Relaxed crystal structures

Ti3MoGa2 (P-3m1), relaxed in PBEsol:
{"group": "P-3m1", "cell": {"a": 4.415, "c": 5.403}, "sites": [["Mo", "1a", 0, 0, 0], ["Ti", "1b", 0, 0, 0.5], ["Ti", "2d", "1/3", "2/3", 0.1908], ["Ga", "2d", "1/3", "2/3", 0.7085]]}
